Relaxed point defects in Mg4Hf3N7 (R3)

Each is one defect in a periodic cell, named by the atoms that it adds and removes. Nearby atoms may have rearranged, and its site needn't be the most stable one. Unless it was free, the lattice is the bulk crystal's, which may come from another functional.

One N vacancy (Hf18Mg24N41), relaxed in r2SCAN:
83
Lattice="0 -9.613 -2.5853 -8.3251 -4.8065 2.5853 -8.3251 9.613 -5.1705" pbc="T T T"
Mg -8.338 -0.009 -7.691
N -9.499 -1.452 -6.454
N -9.019 1.748 -6.469
N -12.487 -2.4 -6.365
N -8.323 4.801 -6.363
Mg -7.332 1.375 -5.315
Hf -5.407 -3.84 -5.169
Hf -10.653 -2.763 -5.204
Mg -7.721 -1.679 -5.183
Hf -13.091 -0.62 -5.215
Mg -10.112 0.336 -5.208
Hf -9.573 3.428 -5.179
Hf -8.901 6.566 -5.18
Mg -8.353 -4.787 -5.084
Hf -13.71 -3.796 -5.149
Mg -12.493 2.406 -5.102
N -9.499 -6.27 -3.874
N -6.5 -5.07 -3.854
N -11.958 -4.109 -3.864
N -3.614 -4.131 -3.925
N -9.007 -3.058 -3.86
N -14.253 -2.027 -3.898
N -5.914 -1.968 -3.925
N -11.25 -1.033 -3.93
N -13.663 0.947 -3.873
N -10.638 2.109 -3.878
N -7.744 3.045 -3.934
N -10.097 5.188 -3.909
N -7.098 6.143 -3.918
N -12.491 -7.201 -3.802
N -4.175 -7.21 -3.814
N -14.796 -5.058 -3.79
N -8.283 -0.01 -3.779
N -13.158 4.153 -3.847
Hf -13.012 -5.621 -2.7
Hf -5.394 -8.587 -2.631
Hf -10.614 -7.626 -2.598
Hf -2.348 -7.566 -2.586
Mg -7.743 -6.475 -2.589
Hf -4.737 -5.427 -2.559
Mg -10.118 -4.475 -2.604
Mg -1.763 -4.471 -2.6
Mg -7.19 -3.498 -2.596
Mg -12.404 -2.265 -2.643
Hf -9.609 -1.406 -2.606
Hf -14.835 -0.387 -2.6
Mg -11.883 0.738 -2.641
Hf -8.897 1.751 -2.611
Mg -14.262 2.704 -2.646
Mg -11.293 3.767 -2.636
Mg -8.335 -9.627 -2.473
Mg -4.157 -2.389 -2.533
Hf -6.633 -0.54 -2.474
Mg -3.44 0.669 -2.51
Mg -6.013 2.894 -2.474
N -3.617 -8.937 -1.351
N -4.818 -0.621 -1.358
N -7.064 1.334 -1.41
N -9.505 -11.065 -1.289
N -6.476 -9.908 -1.309
N -8.985 -7.864 -1.289
N -5.937 -6.818 -1.344
N -2.947 -5.862 -1.335
N -11.307 -5.835 -1.334
N -5.34 -3.845 -1.277
N -10.688 -2.709 -1.287
N -2.309 -2.698 -1.287
N -7.769 -1.737 -1.324
N -13.166 -0.704 -1.265
N -10.1 0.385 -1.337
N -1.746 0.379 -1.319
N -8.328 -4.802 -1.185
Mg -7.737 -11.299 -0.033
Mg -7.145 -8.252 -0.031
Hf -9.539 -6.213 -0.004
Hf -6.497 -5.173 0.007
Mg -3.568 -4.081 -0.019
Hf -8.912 -3.067 0.026
Mg -5.889 -2.098 0.014
Mg -11.34 -1.065 -0.015
Mg -2.974 -1.045 -0.024
N -7.765 -6.536 1.258
N -7.109 -3.461 1.261
